Relaxed structures: GaP/Al0.875Ga0.125P on GaP(110)

Each layer is strained to the substrate's lattice, and an alloy is one quasirandom cell.

Bulk Al0.875Ga0.125P, strained in its (110) plane (14 Al, 2 Ga and 16 P atoms), relaxed in r2SCAN+rVV10:
32
Lattice="7.6863 0 0 0 10.87 0 0 0 7.7443" pbc="T T T"
Al 0 0.002 0.967
Al 3.843 0.001 0.967
P 1.922 4.073 0.967
P 5.764 4.071 0.968
Al 3.845 5.439 0.968
Al 7.685 5.439 0.968
P 1.922 9.508 0.968
P 5.765 9.508 0.968
P 3.844 1.354 2.904
P 7.685 1.354 2.904
Al 1.922 2.719 2.906
Al 5.764 2.719 2.906
P 0 6.792 2.905
P 3.843 6.79 2.904
Al 1.923 8.157 2.904
Al 5.763 8.155 2.904
Al 0.001 0.004 4.842
Ga 3.845 0.001 4.842
P 1.921 4.075 4.841
P 5.765 4.073 4.84
Al 3.845 5.439 4.841
Al 7.685 5.439 4.841
P 1.921 9.508 4.84
P 5.766 9.509 4.839
P 0 1.356 6.777
P 3.843 1.356 6.777
Al 1.922 2.719 6.775
Al 5.764 2.719 6.775
P 0 6.793 6.775
P 3.842 6.791 6.776
Al 1.923 8.158 6.776
Ga 5.763 8.158 6.775

A superlattice of the two layers (28 Al, 36 Ga and 64 P atoms), relaxed in r2SCAN:
128
Lattice="7.6863 0 0 0 10.87 0 0 0 30.8611" pbc="T T T"
Ga 0 0 0.957
Ga 3.844 0.001 0.955
P 1.922 4.077 0.952
P 5.764 4.076 0.953
Ga 3.844 5.439 0.957
Ga 7.685 5.438 0.956
P 1.922 9.511 0.955
P 5.765 9.511 0.953
P -0.001 1.36 2.878
P 3.844 1.361 2.877
Ga 1.922 2.72 2.878
Ga 5.765 2.72 2.879
P 0 6.795 2.878
P 3.843 6.796 2.879
Ga 1.922 8.154 2.879
Ga 5.765 8.154 2.877
Ga 0 0.002 4.801
Ga 3.843 0.002 4.8
P 1.922 4.077 4.802
P 5.765 4.077 4.802
Ga 0 5.436 4.8
Ga 3.843 5.436 4.801
P 1.922 9.512 4.802
P 5.765 9.512 4.8
P 0 1.359 6.724
P 3.843 1.359 6.724
Ga 1.922 2.719 6.724
Ga 5.765 2.719 6.725
P 0 6.794 6.724
P 3.843 6.794 6.724
Ga 1.922 8.154 6.724
Ga 5.765 8.154 6.723
Ga 0 0.001 8.646
Ga 3.843 0.001 8.646
P 1.922 4.077 8.647
P 5.765 4.077 8.647
Ga 0 5.436 8.646
Ga 3.843 5.436 8.646
P 1.922 9.512 8.647
P 5.765 9.512 8.647
P 0 1.359 10.569
P 3.843 1.359 10.57
Ga 1.922 2.719 10.57
Ga 5.765 2.719 10.57
P 0 6.794 10.569
P 3.843 6.794 10.569
Ga 1.922 8.154 10.57
Ga 5.765 8.154 10.57
Ga 0 0.002 12.492
Ga 3.843 0.002 12.493
P 1.922 4.078 12.493
P 5.765 4.078 12.493
Ga 0 5.437 12.492
Ga 3.843 5.437 12.492
P 1.921 9.513 12.493
P 5.765 9.513 12.493
P 0 1.358 14.418
P 3.843 1.358 14.42
Ga 1.921 2.719 14.415
Ga 5.765 2.719 14.414
P 0 6.792 14.419
P 3.843 6.792 14.418
Ga 1.921 8.154 14.414
Ga 5.765 8.154 14.415
Al 0 0 16.346
Al 3.843 0 16.348
P 1.922 4.072 16.348
P 5.764 4.072 16.347
Al 0 5.435 16.347
Al 3.843 5.435 16.346
P 1.921 9.509 16.346
P 5.765 9.509 16.348
P -0.001 1.353 18.281
P 3.843 1.353 18.282
Al 1.922 2.717 18.282
Al 5.764 2.717 18.281
P 0 6.791 18.282
P 3.842 6.789 18.28
Al 1.922 8.155 18.28
Al 5.763 8.153 18.281
Al 0 0.003 20.218
Ga 3.844 -0.001 20.218
P 1.921 4.074 20.216
P 5.764 4.072 20.215
Al 3.844 5.437 20.216
Al 7.685 5.437 20.216
P 1.92 9.507 20.215
P 5.766 9.507 20.215
Al 1.922 2.718 22.149
Al 5.765 2.718 22.149
P 0.001 6.791 22.15
Ga 5.763 8.155 22.15
P 0 1.355 22.151
P 3.843 1.356 22.152
P 3.842 6.789 22.15
Al 1.923 8.157 22.15
Al 0 0.001 24.084
Al 3.843 -0.001 24.084
P 1.922 4.073 24.084
P 5.764 4.071 24.085
Al 3.844 5.438 24.085
Al 7.685 5.438 24.085
P 1.922 9.507 24.085
P 5.765 9.508 24.086
P 3.844 1.355 26.018
P 7.685 1.354 26.02
Al 1.922 2.718 26.021
Al 5.765 2.718 26.021
P 0 6.791 26.021
P 3.843 6.79 26.02
Al 1.923 8.155 26.02
Al 5.763 8.153 26.019
Al 0.001 0.003 27.957
Ga 3.845 0.001 27.955
P 1.922 4.074 27.955
P 5.765 4.072 27.954
Al 3.845 5.437 27.956
Al 7.685 5.437 27.956
P 1.921 9.507 27.954
P 5.766 9.508 27.952
P 0 1.356 29.888
P 3.843 1.357 29.887
Al 1.922 2.717 29.887
Al 5.765 2.717 29.887
P 0.001 6.794 29.886
P 3.842 6.792 29.887
Al 1.923 8.157 29.889
Ga 5.763 8.156 29.888
